Relaxed structures: amorphous Si45Al37La18 oxide

A learned potential made each cell by melting and quenching, and DFT then relaxed it at 0 K.

A cell of the glass, with its volume free (Al13La7O62Si16), relaxed in r2SCAN+rVV10:
98
Lattice="11.0284 0 0 0 11.0284 0 0 0 11.0284" pbc="T T T"
La 9.272 0.132 0.04
O 9.495 2.593 0.027
Si 3.057 4.575 0.158
O 8.532 8.117 0.224
O 1.233 0.487 0.298
O 7.147 3.912 0.288
O 2.359 3.114 0.371
O 4.632 4.702 0.362
Al 8.538 6.516 0.962
Si 1.351 10.06 0.985
Si 8.416 3.202 1.053
O 2.244 5.663 1.091
La 6.478 8.978 1.213
O 10.893 9.44 1.243
O 6.827 6.369 1.34
Al 6.024 4.821 1.377
O 7.674 2.062 1.989
O 9.13 4.291 2.007
O 8.432 10.398 2.027
O 9.673 6.754 2.292
Al 10.746 8.141 2.437
O 2.123 10.15 2.407
Si 2.439 6.41 2.536
O 3.915 7.109 2.714
O 1.255 7.436 2.745
O 5.985 3.951 2.88
Si 6.539 2.407 3.111
O 5.148 9.344 3.062
O 5.231 1.5 3.235
Al 9.375 5.327 3.373
O 7.657 8.542 3.427
Si 8.613 9.874 3.537
O 2.572 5.218 3.609
O 0.322 0.609 3.789
Si 4.545 8.127 3.836
O 10.093 9.07 3.833
Si 1.663 10.78 3.827
O 1.194 2.992 4.212
O 7.841 5.639 4.152
O 2.934 0.515 4.485
O 10.652 5.262 4.482
Al 4.188 1.665 4.6
O 7.184 2.503 4.612
Al 7.528 7.294 4.574
Si 2.223 4.077 4.655
O 8.228 10.902 4.665
O 5.73 7.229 4.833
O 1.461 9.701 5.029
Al 0.247 1.812 5.082
O 3.658 3.348 5.093
O 3.64 8.34 5.183
La 6.136 4.52 5.435
Al 10.951 8.916 5.433
Al 8.255 1.363 5.564
O 9.74 2.179 5.676
Si 0.247 5.819 5.84
O 0.607 7.364 5.797
O 8.611 7.525 5.906
O 1.647 4.888 6.026
O 4.761 1.107 6.186
Al 4.597 7.368 6.316
O 1.282 1.438 6.596
O 10.254 9.905 6.609
La 3.003 10.405 6.69
O 4.516 5.732 6.832
O 7.326 1.307 7.049
O 7.586 5.341 7.079
O 10.227 5.652 7.097
Si 8.791 6.458 7.099
Si 5.8 1.564 7.398
O 4.749 8.587 7.567
O 5.481 3.154 7.698
La 3.169 3.983 7.754
Si 0.874 1.817 8.149
Al 10.708 10.206 8.193
O 0.605 3.396 8.384
O 8.568 7.157 8.529
O 1.347 9.495 8.455
O 5.268 0.574 8.58
O 10.76 0.852 8.736
O 2.34 1.594 8.922
Si 4.553 8.165 9.149
O 3.009 7.62 9.158
La 6.904 5.332 9.335
O 9.753 9.55 9.467
Si 1.612 8.331 9.602
O 2.573 4.951 9.685
O 5.586 7.076 9.672
O 0.316 7.335 9.782
Al 9.558 7.833 9.823
Si 5.274 0.061 10.123
O 4.755 9.501 10.07
La 0.085 4.549 10.26
O 9.16 5.705 10.548
Al 2.555 1.491 10.711
O 6.74 10.962 10.792
O 4.162 0.875 10.943
O 2.064 9.008 11.017

A cell of the glass, with its volume free (Al14La6O64Si17), relaxed in r2SCAN+rVV10:
101
Lattice="11.0327 0 0 0 11.0327 0 0 0 11.0327" pbc="T T T"
O 6.891 6.393 0.248
La 3.115 2.965 0.449
O 1.74 0.536 0.658
Al 5.228 5.909 0.696
O 0.111 9.37 0.807
O 4.31 0.615 1.019
O 8.94 3.136 0.995
Si 9.839 8.498 1.104
Si 3.037 10.652 1.065
O 5.715 2.691 1.591
O 1.758 4.713 1.555
Al 7.003 9.595 1.604
O 6.894 0.325 1.66
Al 0.924 6.306 1.673
O 2.158 7.608 1.777
O 8.775 9.457 1.874
La 9.29 0.917 1.986
O 10.305 7.189 1.979
Si 5.533 1.149 2.056
O 5.206 5.385 2.368
La 7.265 4.086 2.473
O 3.12 9.871 2.479
O 2.677 2.78 2.771
O 6.14 8.899 2.853
Si 2.704 8.413 3.06
Si 1.731 4.196 3.153
O 0.64 5.762 3.384
O 10.73 0.781 3.625
O 5.091 1.011 3.577
O 0.359 3.354 3.604
Al 10.147 6.582 3.681
O 3.875 7.522 3.745
O 8.062 2.22 3.76
O 8.458 6.076 3.921
Al 4.512 5.657 4.021
O 2.937 4.802 4.167
Al 5.37 8.408 4.247
O 1.639 8.704 4.203
Si 0.141 2.031 4.525
O 5.955 6.75 4.646
La 3.739 2.308 4.831
O 10.287 7.874 4.821
O 5.42 4.258 5.061
Si 7.502 6.586 5.166
Si 8.354 1.991 5.342
Si 0.613 8.466 5.388
O 1.435 1.887 5.485
O 4.979 9.462 5.537
O 9.924 2.343 5.6
O 8.17 0.463 5.931
O 7.784 7.938 5.969
O 7.292 2.822 6.255
O 10.76 4.792 6.273
O 7.502 5.401 6.264
O 0.626 9.743 6.331
Si 6.425 4.194 6.376
O 1.088 7.205 6.427
O 4.756 0.689 6.975
Si 5.126 10.119 6.97
Si 10.931 6.112 7.081
O 3.736 6.305 7.129
O 3.218 2.694 7.353
Si 8.001 10.858 7.397
La 0.915 3.044 7.526
O 6.667 9.994 7.517
Al 8.449 8.022 7.569
Al 2.259 6.85 7.729
O 9.825 7.025 7.709
O 9.184 9.702 7.707
O 5.783 4.36 7.85
Al 10.94 10.236 7.776
O 10.672 0.921 8.017
O 4.255 9.338 8.083
Si 3.968 1.535 8.193
O 0.973 5.702 8.322
O 8.138 0.864 8.643
La 5.066 6.792 8.738
O 2.94 0.507 8.902
O 7.387 7.56 8.899
O 2.537 7.885 9.092
Al 2.81 9.757 9.066
Si 9.608 1.279 9.197
O 0.928 9.928 9.17
O 4.95 2.137 9.339
O 9.749 2.855 9.38
Al 5.866 3.622 9.467
O 1.511 3.651 9.893
O 7.475 3.867 10.031
Al 0.627 5.153 10.051
Si 8.991 3.802 10.524
O 4.861 4.619 10.531
O 9.972 5.072 10.494
Si 7.55 7.693 10.539
O 10.067 0.522 10.563
O 9.142 7.902 10.799
Al 0.547 10.629 10.756
O 1.143 6.568 10.925
Al 2.558 7.68 10.948
O 2.971 9.509 10.901
O 4.178 7.064 11.002
O 6.751 8.999 11.023

A cell of the glass, with its volume free (Al13La7O62Si16), relaxed in r2SCAN+rVV10:
98
Lattice="10.8826 0 0 0 10.8826 0 0 0 10.8826" pbc="T T T"
O 5.455 4.748 0.089
O 2.061 9.857 0.123
Si 1.185 5.891 0.201
O 5.716 1.676 0.314
Al 6.937 5.698 0.405
O 8.132 1.882 0.579
O 1.688 7.346 0.583
O 10.443 5.867 0.679
O 2.017 4.712 0.873
La 1.099 2.21 1.148
O 3.422 2.394 1.221
Si 9.735 4.42 1.25
Si 1.58 8.818 1.237
O 4.257 7.343 1.3
Si 9.899 10.334 1.326
Si 6.787 1.976 1.477
O 8.222 4.863 1.531
O 0.001 9.067 1.548
O 8.391 9.789 1.486
La 4.152 4.555 2.171
O 6.381 6.163 2.227
O 6.385 3.288 2.334
O 10.336 0.609 2.361
O 10.565 3.75 2.439
O 6.643 0.691 2.461
Al 5.367 7.557 2.636
Si 7.322 10.137 2.645
O 2.38 8.975 2.656
O 6.238 9.004 2.844
O 1.85 1.252 3.225
Al 7.084 4.753 3.17
O 2.605 3.689 3.945
O 4.147 7.332 3.941
Si 2.752 8.21 4.046
O 8.228 10.326 4.027
O 8.488 4.521 4.249
Si 2.739 2.105 4.293
O 4.326 1.626 4.39
O 5.695 4.919 4.372
O 1.525 7.208 4.409
La 0.093 4.879 4.512
La 0.102 0.463 4.574
O 7.042 2.117 4.788
Si 5.661 1.506 5.281
Al 8.24 3.206 5.333
O 2.931 9.312 5.264
O 9.873 6.841 5.411
Si 7.558 10.126 5.491
O 1.957 1.666 5.669
O 6.113 10.864 5.723
O 9.875 2.682 5.833
O 7.337 8.573 5.789
O 0 9.252 5.898
Al 0.66 7.431 5.992
La 4.846 5.951 6.141
Al 8.495 7.347 6.3
O 0.92 5.661 6.474
O 8.772 10.665 6.495
O 5.192 2.293 6.715
O 7.547 3.61 6.906
Si 3.141 8.874 6.883
O 4.605 8.173 7.037
O 7.284 6.394 7.119
O 1.936 7.847 7.175
Si 9.909 9.631 7.151
Al 10.133 3.012 7.587
Si 6.266 2.999 7.724
O 9.181 8.299 7.698
O 3.341 4.726 7.788
La 2.774 1.889 7.89
O 0.938 3.338 7.857
Al 1.613 5.002 7.9
O 2.996 10.149 7.918
O 9.493 4.591 8.064
Al 7.729 5.074 8.151
O 10.828 10.433 8.203
O 5.877 4.513 8.282
La 6.638 8.773 8.59
O 9.532 1.727 8.77
O 6.776 2.096 8.869
Si 10.68 0.671 9.357
Al 4.442 4.772 9.416
O 7.627 10.464 9.384
O 0.811 5.638 9.458
O 3.921 3.106 9.639
O 1.179 1.38 9.68
Al 9.911 5.087 9.716
O 3.832 6.391 9.71
Al 3.206 10.009 9.708
Al 7.934 1.23 9.812
O 3.791 0.721 9.88
O 8.142 5.526 9.853
O 4.513 8.899 9.956
O 6.303 7.238 10.497
Si 4.661 7.419 10.628
O 10.066 0.07 10.712
O 10.096 3.624 10.748
Si 4.227 1.976 10.773

A cell of the glass, with its volume free (Al14La6O64Si17), relaxed in r2SCAN+rVV10:
101
Lattice="10.8847 0 0 0 10.8847 0 0 0 10.8847" pbc="T T T"
Al 6.385 1.36 0.006
O 2.148 10.319 0.005
Al 7.463 8.19 0.18
Al 2.26 8.52 0.302
O 2.14 5.946 0.367
O 7.95 6.527 0.518
Si 8.769 2.884 0.58
O 0.568 8.423 0.731
La 10.451 10.493 0.821
La 10.58 6.343 0.948
O 7.661 3.962 1.008
O 4.923 6.133 1.111
Al 3.405 5.066 1.296
O 6.187 8.478 1.341
O 1.204 3.714 1.398
O 3.459 8.366 1.527
O 5.905 1.554 1.605
O 9.719 2.082 1.591
O 4.103 3.522 1.73
Si 4.862 7.683 1.751
Si 4.794 2.291 2.516
La 7.099 5.698 2.735
O 2.486 5.448 2.844
O 9.292 0.157 2.943
O 8.561 8.45 2.907
O 3.862 1.059 3.042
Al 1.326 3.915 3.223
O 0.508 7.389 3.172
O 9.289 5.92 3.262
O 5.084 7.246 3.347
Al 9.539 2.029 3.373
O 10.474 3.585 3.521
O 1.439 0.111 3.739
O 7.968 2.563 3.827
O 5.454 3.04 3.838
Si 1.709 6.521 3.829
Si 8.58 9.847 3.782
Al 9.803 7.589 3.948
O 2.17 2.688 4.002
Si 2.651 1.164 4.129
O 2.677 7.609 4.499
Al 10.063 4.954 4.632
O 0.959 5.316 4.648
Si 6.802 3.142 4.716
O 9.924 9.325 4.69
O 7.343 10.321 4.67
Si 4.28 7.529 4.757
Al 0.179 10.678 4.886
O 10.217 1.407 5.002
O 7.111 4.757 5.037
O 4.834 8.869 5.394
O 4.407 6.115 5.578
O 9.75 6.688 5.554
O 3.107 0.94 5.674
O 7.392 7.832 5.662
Al 6.456 9.307 5.803
O 9.762 3.873 6.028
Si 10.469 2.381 6.314
O 6.723 2.736 6.296
O 0.526 10.631 6.549
Si 8.576 7.282 6.588
O 1.095 2.708 6.745
Al 7.081 4.526 6.907
Al 2.564 1.834 7.036
Si 4.265 5.928 7.181
O 8.108 5.956 7.398
O 6.532 10.001 7.45
O 2.267 8.967 7.502
O 9.705 1.887 7.644
O 9.155 8.359 7.617
O 5.527 5.024 7.662
O 2.83 5.57 7.828
O 4.546 7.441 7.755
Si 1.167 10.099 7.864
O 3.746 2.678 7.967
La 7.567 1.454 8.06
La 10.085 4.696 8.276
O 2.045 0.569 8.445
Si 3.465 8.419 8.431
O 7.828 3.846 8.486
Si 5.992 9.574 8.942
O 4.358 9.658 8.965
O 0.175 9.688 9.062
Al 9.884 8.359 9.185
Si 4.173 2.927 9.477
O 10.391 6.686 9.497
O 6.559 8.171 9.53
O 1.299 4.098 9.588
Al 2.502 5.517 9.571
O 2.766 7.661 9.68
O 5.747 2.616 9.77
O 6.438 10.817 9.888
O 3.963 4.467 10.047
La 6.509 5.197 9.976
Si 2.197 0.803 10.098
O 3.406 1.801 10.397
O 8.117 1.707 10.546
O 0.827 1.628 10.567
O 9.972 3.709 10.611
O 8.95 9.028 10.595
Si 0.697 3.259 10.849

A cell of the glass, with its volume free (Al13La7O62Si16), relaxed in r2SCAN+rVV10:
98
Lattice="11.0013 0 0 0 11.0013 0 0 0 11.0013" pbc="T T T"
O 5.659 1.073 0.004
O 0.46 10.602 0.119
O 3.362 5.078 0.288
O 5.652 3.734 0.371
O 4.171 7.54 0.444
La 8.381 8.445 0.527
Si 0.947 9.176 0.752
O 3.144 2.629 0.937
O 0.457 3.314 0.868
Si 5.893 10.778 0.881
O 7.761 2.492 1.113
La 0.12 6.038 1.178
Si 3.647 6.326 1.302
O 10.694 8.306 1.369
O 7.386 10.9 1.679
Si 1.777 2.878 1.777
O 2.026 9.458 1.885
O 4.725 10.62 1.936
O 6.766 7.795 2.025
Si 8.101 1.273 2.15
O 2.321 6.526 2.221
O 9.694 1.039 2.279
O 8.981 5.839 2.299
O 1.39 1.366 2.356
O 4.88 5.988 2.366
La 6.831 4.285 2.585
O 1.831 4.053 2.818
Si 5.744 7.245 3.088
Si 0.016 1.013 3.166
La 3.157 10.525 3.358
O 7.55 1.788 3.606
Al 1.993 5.589 3.779
Si 9.469 5.592 3.837
O 0.09 5.665 3.812
O 4.865 8.335 3.917
O 0.16 10.531 3.884
O 5.284 2.963 4.078
O 8.701 4.202 4.226
O 6.515 6.318 4.212
O 10.981 2.048 4.407
O 5.331 0.056 4.647
O 3.463 4.907 4.638
Al 6.173 1.537 4.714
O 2.813 2.28 4.785
Si 3.979 3.414 4.987
O 9.045 6.62 5.055
O 1.986 6.857 5.08
Al 5.599 9.428 5.14
O 7.275 8.909 5.414
Al 7.418 7.117 5.521
Si 10.642 10.585 5.453
O 9.186 0.253 5.664
Al 1.324 2.17 5.721
La 9.062 2.628 5.846
O 0.919 0.365 6.148
O 10.265 9.186 6.172
O 6.857 1.797 6.331
La 0.159 7.028 6.385
O 4.471 9.106 6.423
O 0.23 3.383 6.484
O 4.532 3.462 6.511
La 3.736 6.579 6.538
Al 8.445 9.607 6.687
O 6.374 6.6 6.905
O 2.251 1.987 7.404
O 8.421 7.938 7.531
O 2.469 4.702 7.676
O 1.944 7.559 7.733
O 7.54 10.675 7.711
Si 6.643 1.015 7.82
Al 1.428 0.511 7.894
Al 3.463 3.215 7.854
Al 4.253 10.042 7.877
O 5.094 0.542 7.956
Al 0.872 4.088 7.961
Si 7.338 6.9 8.199
O 10.717 5.406 8.264
O 2.523 10.259 8.341
O 8.126 5.484 8.502
O 10.901 0.232 8.601
O 7.124 2.109 8.945
O 4.19 8.626 9.01
Al 2.371 8.586 9.052
O 0.718 3.03 9.318
Si 9.504 5.478 9.354
O 4.026 3.176 9.463
O 6.62 7.309 9.58
Si 10.276 0.049 10.079
O 9.047 10.068 10.171
O 9.579 4.165 10.339
Al 5.267 8.182 10.301
O 9.645 6.707 10.363
Si 10.653 2.938 10.491
O 1.514 8.259 10.514
O 9.855 1.565 10.561
Al 6.668 2.391 10.626
O 6.154 9.514 10.92
Si 4.052 3.618 10.983

A cell of the glass, with its volume free (Al14La6O62Si16), relaxed in r2SCAN+rVV10:
98
Lattice="10.7845 0 0 0 10.7845 0 0 0 10.7845" pbc="T T T"
O 1.272 0.09 0.067
La 8.399 3.288 0.226
O 7.946 7.636 0.195
O 10.032 1.736 0.281
O 6.21 9.909 0.337
Si 0.808 1.628 0.364
O 4.121 4.747 0.515
O 5.973 2.809 0.551
O 0.267 6.921 0.848
Si 0.87 5.397 0.925
O 3.874 0.93 1.092
Al 1.089 8.541 1.052
O 10.489 4.364 1.205
O 10.4 9.384 1.465
Si 7.686 7.551 1.801
O 1.468 1.912 1.857
O 2.473 8.678 2.039
Al 6.296 10.22 2.044
O 1.933 5.151 2.115
Al 3.557 4.491 2.165
Si 2.996 1.394 2.336
O 6.307 6.995 2.305
O 8.974 6.79 2.388
O 7.877 9.189 2.357
O 8.66 3.014 2.534
O 6.935 0.926 2.653
Si 9.463 9.743 2.686
O 5.016 9.437 2.876
O 3.542 2.836 2.988
Si 3.428 9.368 3.141
O 9.428 0.51 3.185
Si 8.208 1.658 3.262
O 2.874 0.137 3.397
La 0.003 3.747 3.427
O 4.404 5.027 3.582
Al 9.489 7.243 3.991
O 9.909 8.965 4.038
O 3.365 8.343 4.436
Al 4.653 3.472 4.509
O 0.113 6.366 4.451
La 5.692 6.729 4.452
O 5.278 1.809 4.745
O 0.921 2.137 4.678
O 8.351 2.144 4.82
O 8.104 6.845 4.949
O 6.158 4.266 5.272
La 10.568 0.276 5.723
Al 7.33 3.15 5.821
O 0.985 4.499 5.785
O 5.576 10.159 5.898
Al 1.785 2.979 5.98
O 3.537 3.514 5.959
Si 0.514 6.017 5.993
Al 2.625 8.449 5.985
Si 5.401 0.971 6.082
O 1.943 10.025 6.207
O 1.68 7.041 6.594
Al 8.263 7.282 6.64
O 6.528 7.911 6.633
O 6.7 1.719 6.831
O 9.913 6.02 6.875
O 9.334 8.7 6.892
O 3.993 8.333 7.14
Si 5.505 9.047 7.118
O 4.233 1.162 7.174
O 1.523 1.771 7.186
Al 2.635 0.469 7.265
O 9.195 0.909 7.34
O 8.281 3.456 7.362
Al 4.054 3.935 7.617
O 4.931 5.505 7.788
Si 8.046 1.822 7.896
O 7.671 6.032 7.853
Al 9.254 4.898 8.141
O 2.471 4.459 8.181
O 10.671 3.863 8.47
Si 9.666 9.026 8.462
O 5.818 9.777 8.513
O 0.232 10.006 8.521
Si 6.256 6.002 8.671
O 2.846 10.521 8.83
La 3.07 6.83 8.898
O 4.62 3.182 9.112
Si 1.292 3.913 9.187
O 10.196 7.679 9.174
O 8.334 9.495 9.189
O 7.471 1.759 9.357
O 5.777 7.39 9.352
Si 1.509 9.998 9.536
Al 6.83 8.874 9.83
La 5.071 0.873 9.915
O 6.407 4.899 9.866
O 9.103 5.302 9.884
O 1.629 2.614 10.098
O 1.48 5.254 10.197
O 1.823 8.515 10.161
Si 5.236 3.913 10.473
Al 9.515 6.859 10.509
